Relaxed structures: P4/nmm SrTiN2(001) on R-3m RbLaS2(10-14)

5 cells of SrTiN2(001) on 2 of RbLaS2(10-14), with [2-10] along [1-210]; the film is strained by +4.8% and −0.9% in the plane and −1.1% along its normal. The learned potential PET-MAD placed the film on the substrate, for up to three pairs of terminations. DFT then relaxed up to 6 Å on each side of the interface, with the rest of the substrate held and the rest of the film rigid, and the same atoms of each slab alone.

The interface (12 La, 60 N, 12 Rb, 24 S, 30 Sr and 30 Ti atoms), relaxed in r2SCAN+rVV10:
168
Lattice="8.5906 0 0 0 9.0807 0 0 0 53.76" pbc="T T F"
S 0.002 1.538 7.435
S 4.297 1.538 7.435
Rb 2.152 7.984 7.451
Rb 6.447 7.984 7.451
La 2.146 3.347 7.733
La 6.442 3.347 7.733
S 0.001 5.352 7.781
S 4.296 5.352 7.781
S 2.147 3.536 10.523
S 6.442 3.536 10.523
Rb 0.001 0.945 10.683
Rb 4.296 0.945 10.683
La 4.293 5.535 10.65
La 8.589 5.535 10.65
S 2.145 7.466 10.855
S 6.44 7.466 10.855
S 0 5.57 13.573
S 4.295 5.57 13.573
Rb 2.148 2.986 13.778
Rb 6.443 2.986 13.778
La 2.148 7.526 13.778
La 6.443 7.526 13.778
S 0 0.402 13.983
S 4.295 0.402 13.983
S 2.148 7.601 16.689
S 6.443 7.601 16.689
La 0 0.477 16.894
La 4.295 0.477 16.894
Rb 0 5.017 16.894
Rb 4.295 5.017 16.894
S 2.148 2.433 17.099
S 6.443 2.433 17.099
S 4.296 0.545 19.799
S 8.584 0.543 19.786
Rb 6.407 6.997 19.915
La 6.434 2.521 20.004
Rb 2.171 6.998 20.012
La 2.152 2.518 20.051
S 4.294 4.405 20.247
S 8.577 4.465 20.261
Rb 8.536 0.071 22.912
S 2.17 2.505 22.992
S 6.508 2.562 22.962
Rb 4.301 8.929 22.971
S 6.303 6.484 23.095
La 8.479 4.727 23.162
La 4.29 4.376 23.277
S 2.124 6.353 23.279
Sr 3.423 1.316 25.921
Sr 7.018 2.72 25.941
N 4.442 3.989 25.898
Sr 5.483 6.769 25.931
N 8.047 5.518 26.016
N 6.23 0.204 26.1
Sr 2.019 5.11 26.068
Sr 0.251 8.341 26.094
N 0.911 1.865 26.18
N 2.861 7.734 26.19
Ti 4.499 3.921 27.789
Ti 7.939 5.612 27.838
Ti 6.192 0.239 27.892
Ti 1.012 2.038 27.941
Ti 2.828 7.594 27.953
N 5.341 2.096 28.363
N 3.65 5.7 28.432
N 7.073 7.465 28.4
N 2.796 3 28.527
N 1.06 6.584 28.527
N 1.91 0.264 28.583
N 0.185 3.863 28.554
N 6.196 4.767 28.557
N 7.893 1.124 28.671
N 4.522 8.443 28.713
Ti 3.64 1.178 29.188
Ti 7.051 2.965 29.185
Ti 1.921 4.783 29.182
Ti 5.366 6.594 29.178
Ti 0.184 8.401 29.198
N 3.632 1.151 30.999
N 7.068 2.967 30.999
N 1.914 4.783 30.999
N 5.35 6.599 30.999
N 0.196 8.415 30.999
Sr 6.209 0.244 31.084
Sr 1.055 2.06 31.084
Sr 4.491 3.876 31.084
Sr 7.928 5.692 31.084
Sr 2.773 7.508 31.084
Sr 3.632 1.152 33.573
Sr 7.068 2.968 33.573
Sr 1.914 4.784 33.573
Sr 5.35 6.6 33.573
Sr 0.196 8.416 33.573
N 6.21 0.242 33.658
N 1.055 2.058 33.658
N 4.492 3.874 33.658
N 7.928 5.691 33.658
N 2.773 7.507 33.658
Ti 6.208 0.242 35.479
Ti 1.054 2.058 35.479
Ti 4.49 3.875 35.479
Ti 7.926 5.691 35.479
Ti 2.772 7.507 35.479
N 1.913 0.241 36.069
N 5.349 2.057 36.069
N 0.195 3.874 36.069
N 3.631 5.69 36.069
N 7.067 7.506 36.069
N 7.926 1.15 36.194
N 2.772 2.966 36.194
N 6.208 4.783 36.194
N 1.054 6.599 36.194
N 4.49 8.415 36.194
Ti 3.631 1.152 36.782
Ti 7.067 2.968 36.782
Ti 1.913 4.784 36.782
Ti 5.349 6.6 36.782
Ti 0.195 8.416 36.782
N 3.632 1.151 38.602
N 7.068 2.967 38.602
N 1.914 4.783 38.602
N 5.35 6.599 38.602
N 0.196 8.415 38.602
Sr 6.209 0.244 38.687
Sr 1.055 2.06 38.687
Sr 4.491 3.876 38.687
Sr 7.928 5.692 38.687
Sr 2.773 7.508 38.687
Sr 3.632 1.152 41.176
Sr 7.068 2.968 41.176
Sr 1.914 4.784 41.176
Sr 5.35 6.6 41.176
Sr 0.196 8.416 41.176
N 6.21 0.242 41.262
N 1.055 2.058 41.262
N 4.492 3.874 41.262
N 7.928 5.691 41.262
N 2.773 7.507 41.262
Ti 6.208 0.243 43.082
Ti 1.054 2.059 43.082
Ti 4.49 3.875 43.082
Ti 7.926 5.691 43.082
Ti 2.772 7.508 43.082
N 1.91 0.243 43.651
N 5.346 2.059 43.651
N 0.192 3.875 43.651
N 3.628 5.691 43.651
N 7.065 7.507 43.651
N 7.923 1.151 43.803
N 2.769 2.967 43.803
N 6.205 4.783 43.803
N 1.05 6.599 43.803
N 4.487 8.416 43.803
Ti 3.632 1.153 44.372
Ti 7.068 2.969 44.372
Ti 1.914 4.785 44.372
Ti 5.35 6.601 44.372
Ti 0.196 8.418 44.372
N 3.633 1.147 46.18
N 7.069 2.964 46.18
N 1.915 4.78 46.18
N 5.351 6.596 46.18
N 0.197 8.412 46.18
Sr 6.217 0.249 46.301
Sr 1.063 2.066 46.301
Sr 4.499 3.882 46.301
Sr 7.935 5.698 46.301
Sr 2.781 7.514 46.301

The strained slab of P4/nmm SrTiN2(001) alone (60 N, 30 Sr and 30 Ti atoms), relaxed in r2SCAN+rVV10:
120
Lattice="8.5906 0 0 0 9.0807 0 0 0 33.6" pbc="T T F"
Sr 3.635 1.172 6.656
Sr 7.072 2.989 6.655
Sr 1.919 4.805 6.658
Sr 5.355 6.621 6.655
Sr 0.2 8.437 6.657
N 6.211 0.251 6.753
N 1.057 2.067 6.753
N 4.493 3.884 6.753
N 7.928 5.699 6.753
N 2.775 7.517 6.753
Ti 6.211 0.254 8.555
Ti 1.056 2.07 8.555
Ti 4.493 3.885 8.555
Ti 7.929 5.702 8.555
Ti 2.775 7.518 8.555
N 1.915 0.253 9.138
N 5.351 2.068 9.137
N 0.197 3.884 9.138
N 3.633 5.701 9.136
N 7.069 7.516 9.137
N 7.929 1.159 9.274
N 2.775 2.976 9.274
N 6.211 4.792 9.275
N 1.057 6.608 9.273
N 4.493 8.425 9.275
Ti 3.633 1.159 9.859
Ti 7.069 2.976 9.859
Ti 1.915 4.791 9.859
Ti 5.351 6.607 9.859
Ti 0.197 8.424 9.859
N 3.632 1.157 11.671
N 7.069 2.974 11.671
N 1.914 4.79 11.671
N 5.35 6.606 11.671
N 0.196 8.422 11.671
Sr 6.21 0.251 11.755
Sr 1.055 2.067 11.755
Sr 4.492 3.883 11.755
Sr 7.928 5.699 11.755
Sr 2.773 7.515 11.755
Sr 3.632 1.159 14.245
Sr 7.068 2.975 14.245
Sr 1.914 4.791 14.245
Sr 5.35 6.607 14.245
Sr 0.196 8.423 14.245
N 6.21 0.249 14.33
N 1.056 2.065 14.33
N 4.492 3.881 14.33
N 7.928 5.698 14.33
N 2.774 7.514 14.33
Ti 6.208 0.249 16.151
Ti 1.054 2.066 16.151
Ti 4.49 3.882 16.151
Ti 7.926 5.698 16.151
Ti 2.772 7.514 16.151
N 1.913 0.248 16.741
N 5.349 2.064 16.741
N 0.195 3.881 16.741
N 3.631 5.697 16.741
N 7.067 7.513 16.741
N 7.926 1.157 16.865
N 2.772 2.973 16.865
N 6.208 4.79 16.865
N 1.054 6.606 16.865
N 4.49 8.422 16.865
Ti 3.631 1.159 17.454
Ti 7.068 2.975 17.454
Ti 1.913 4.791 17.454
Ti 5.35 6.607 17.454
Ti 0.195 8.423 17.454
N 3.632 1.157 19.274
N 7.069 2.974 19.274
N 1.914 4.79 19.274
N 5.35 6.606 19.274
N 0.196 8.422 19.274
Sr 6.21 0.251 19.359
Sr 1.055 2.067 19.359
Sr 4.492 3.883 19.359
Sr 7.928 5.699 19.359
Sr 2.773 7.515 19.359
Sr 3.632 1.159 21.848
Sr 7.068 2.975 21.848
Sr 1.914 4.791 21.848
Sr 5.35 6.607 21.848
Sr 0.196 8.423 21.848
N 6.21 0.249 21.934
N 1.056 2.065 21.934
N 4.492 3.881 21.934
N 7.928 5.698 21.934
N 2.774 7.514 21.934
Ti 6.209 0.25 23.754
Ti 1.054 2.066 23.754
Ti 4.491 3.882 23.754
Ti 7.927 5.698 23.754
Ti 2.772 7.514 23.754
N 1.911 0.25 24.322
N 5.347 2.066 24.322
N 0.193 3.882 24.322
N 3.629 5.698 24.322
N 7.065 7.514 24.322
N 7.923 1.158 24.475
N 2.769 2.974 24.475
N 6.205 4.79 24.475
N 1.051 6.606 24.475
N 4.487 8.423 24.475
Ti 3.632 1.16 25.043
Ti 7.069 2.976 25.043
Ti 1.914 4.792 25.043
Ti 5.351 6.608 25.043
Ti 0.196 8.425 25.043
N 3.633 1.154 26.851
N 7.069 2.971 26.851
N 1.915 4.787 26.851
N 5.351 6.603 26.851
N 0.197 8.419 26.851
Sr 6.217 0.256 26.973
Sr 1.063 2.072 26.973
Sr 4.499 3.889 26.973
Sr 7.935 5.705 26.973
Sr 2.781 7.521 26.973
